Relaxed structures: Rh(111) on LaAlO3(10−14) (rhombohedral perovskite structure)

The metal film is strained to fit the substrate, and the learned potential PET-MAD placed it. DFT then relaxed the substrate's upper half and the film's two nearest planes, with the rest of the film rigid.

The substrate's slab alone (24 Al, 24 La and 72 O atoms), relaxed in r2SCAN+rVV10:
120
Lattice="-9.2664 0 0 0.0111 -13.1086 0 0 0 29.6689" pbc="T T F"
O -5.181 -12.281 5.5
O -0.94 -11.727 5.5
O -8.274 -7.912 5.5
O -4.033 -7.357 5.5
O -2.1 -3.542 5.5
O -7.125 -2.988 5.5
La -3.074 -12.022 6.442
La 0.005 -9.826 6.442
La -6.166 -7.653 6.442
La -3.088 -5.456 6.442
La -9.259 -3.283 6.442
La -6.18 -1.087 6.442
O -7.683 -12.048 6.476
O -4.646 -9.794 6.476
O -1.509 -7.679 6.476
O -7.738 -5.425 6.476
O -4.602 -3.309 6.476
O -1.564 -1.055 6.476
Al -0.106 -12.923 6.59
Al -6.032 -11.097 6.59
Al -3.198 -8.553 6.59
Al -9.124 -6.727 6.59
Al -6.291 -4.184 6.59
Al -2.95 -2.357 6.59
O -2.282 -9.931 7.612
O -7.026 -9.774 7.612
O -5.375 -5.561 7.612
O -0.852 -5.405 7.612
O -8.467 -1.192 7.612
O -3.945 -1.035 7.612
O -0.627 -12.089 8.087
O -5.419 -11.865 8.087
O -3.719 -7.72 8.087
O -8.512 -7.495 8.087
O -6.812 -3.35 8.087
O -2.338 -3.126 8.087
Al -4.604 -13.104 9.183
O -3.004 -12.094 9.175
La -7.697 -12.007 9.212
Al -1.524 -10.909 9.183
La -4.611 -9.821 9.212
O -0.041 -9.735 9.175
Al -7.697 -8.734 9.183
O -6.096 -7.725 9.175
La -1.523 -7.638 9.212
Al -4.617 -6.54 9.183
La -7.704 -5.452 9.212
O -3.133 -5.365 9.175
Al -1.523 -4.365 9.183
O -9.189 -3.355 9.175
La -4.616 -3.268 9.212
Al -7.709 -2.17 9.183
La -1.53 -1.082 9.212
O -6.226 -0.996 9.175
O -6.965 -9.94 10.459
O -2.418 -9.818 10.459
O -0.791 -5.57 10.459
O -5.511 -5.448 10.459
O -3.884 -1.201 10.459
O -8.604 -1.079 10.459
O -5.246 -12.002 10.608
O -0.699 -11.88 10.608
O -8.339 -7.633 10.608
O -3.792 -7.511 10.608
O -2.165 -3.263 10.608
O -6.884 -3.141 10.608
Al -9.235 -13.087 11.883
O -7.625 -12.086 11.891
La -3.054 -12.001 11.854
Al -6.141 -10.912 11.883
La -9.235 -9.814 11.854
O -4.662 -9.727 11.891
Al -3.061 -8.717 11.883
O -1.451 -7.716 11.891
La -6.147 -7.631 11.854
Al -9.233 -6.542 11.883
O -7.754 -5.357 11.891
La -3.061 -5.445 11.854
Al -6.153 -4.348 11.883
La -9.239 -3.262 11.854
O -4.544 -3.347 11.891
Al -3.059 -2.173 11.883
La -6.154 -1.075 11.854
O -1.58 -0.988 11.891
O -2.246 -9.957 12.978
O -7.038 -9.731 12.978
O -5.339 -5.587 12.978
O -0.865 -5.362 12.978
O -8.431 -1.217 12.978
O -3.957 -0.992 12.978
O -0.639 -12.048 13.454
O -5.384 -11.89 13.454
O -3.732 -7.678 13.454
O -8.476 -7.521 13.454
O -6.824 -3.308 13.454
O -2.303 -3.151 13.454
Al -1.635 -10.726 14.474
Al -7.56 -8.899 14.474
Al -4.727 -6.356 14.474
Al -1.387 -4.53 14.474
Al -7.82 -1.987 14.474
Al -4.479 -0.16 14.474
La -7.671 -11.997 14.623
O -3.021 -12.027 14.588
O -9.249 -9.774 14.587
La -4.593 -9.8 14.624
O -6.113 -7.658 14.588
La -1.497 -7.628 14.623
La -7.685 -5.431 14.624
O -3.075 -5.404 14.587
O -9.206 -3.288 14.588
La -4.59 -3.258 14.623
La -1.511 -1.061 14.624
O -6.168 -1.034 14.587
O -6.726 -10.095 15.565
O -2.485 -9.542 15.565
O -0.552 -5.725 15.565
O -5.577 -5.172 15.565
O -3.645 -1.356 15.565
O -8.67 -0.802 15.565

The strained film alone (80 Rh atoms), relaxed in r2SCAN+rVV10:
80
Lattice="-9.2664 0 0 0.0111 -13.1086 0 0 0 29.6689" pbc="T T F"
Rh -8.671 -12.182 17.826
Rh -4.038 -12.182 17.826
Rh -6.355 -10.871 17.826
Rh -1.722 -10.871 17.826
Rh -8.673 -9.56 17.826
Rh -4.04 -9.56 17.826
Rh -6.358 -8.249 17.826
Rh -1.724 -8.249 17.826
Rh -8.675 -6.939 17.826
Rh -4.042 -6.939 17.826
Rh -6.36 -5.628 17.826
Rh -1.727 -5.628 17.826
Rh -8.678 -4.317 17.826
Rh -4.044 -4.317 17.826
Rh -6.362 -3.006 17.826
Rh -1.729 -3.006 17.826
Rh -8.68 -1.695 17.826
Rh -4.047 -1.695 17.826
Rh -6.364 -0.384 17.826
Rh -1.731 -0.384 17.826
Rh -7.141 -12.184 20.001
Rh -2.508 -12.184 20.001
Rh -4.826 -10.873 20.001
Rh -0.193 -10.873 20.001
Rh -7.144 -9.563 20.001
Rh -2.51 -9.563 20.001
Rh -4.828 -8.252 20.001
Rh -0.195 -8.252 20.001
Rh -7.146 -6.941 20.001
Rh -2.513 -6.941 20.001
Rh -4.83 -5.63 20.001
Rh -0.197 -5.63 20.001
Rh -7.148 -4.319 20.001
Rh -2.515 -4.319 20.001
Rh -4.833 -3.008 20.001
Rh -0.199 -3.008 20.001
Rh -7.15 -1.697 20.001
Rh -2.517 -1.697 20.001
Rh -4.835 -0.387 20.001
Rh -0.202 -0.387 20.001
Rh -5.611 -12.184 22.173
Rh -0.978 -12.184 22.173
Rh -7.929 -10.874 22.173
Rh -3.295 -10.874 22.173
Rh -5.613 -9.563 22.173
Rh -0.98 -9.563 22.173
Rh -7.931 -8.252 22.173
Rh -3.298 -8.252 22.173
Rh -5.615 -6.941 22.173
Rh -0.982 -6.941 22.173
Rh -7.933 -5.63 22.173
Rh -3.3 -5.63 22.173
Rh -5.618 -4.319 22.173
Rh -0.984 -4.319 22.173
Rh -7.935 -3.008 22.173
Rh -3.302 -3.008 22.173
Rh -5.62 -1.697 22.173
Rh -0.987 -1.697 22.173
Rh -7.938 -0.387 22.173
Rh -3.304 -0.387 22.173
Rh -8.7 -12.184 24.36
Rh -4.067 -12.184 24.36
Rh -6.384 -10.874 24.36
Rh -1.751 -10.874 24.36
Rh -8.702 -9.563 24.36
Rh -4.069 -9.563 24.36
Rh -6.387 -8.252 24.36
Rh -1.753 -8.252 24.36
Rh -8.704 -6.941 24.36
Rh -4.071 -6.941 24.36
Rh -6.389 -5.63 24.36
Rh -1.756 -5.63 24.36
Rh -8.707 -4.319 24.36
Rh -4.073 -4.319 24.36
Rh -6.391 -3.008 24.36
Rh -1.758 -3.008 24.36
Rh -8.709 -1.698 24.36
Rh -4.075 -1.698 24.36
Rh -6.393 -0.387 24.36
Rh -1.76 -0.387 24.36
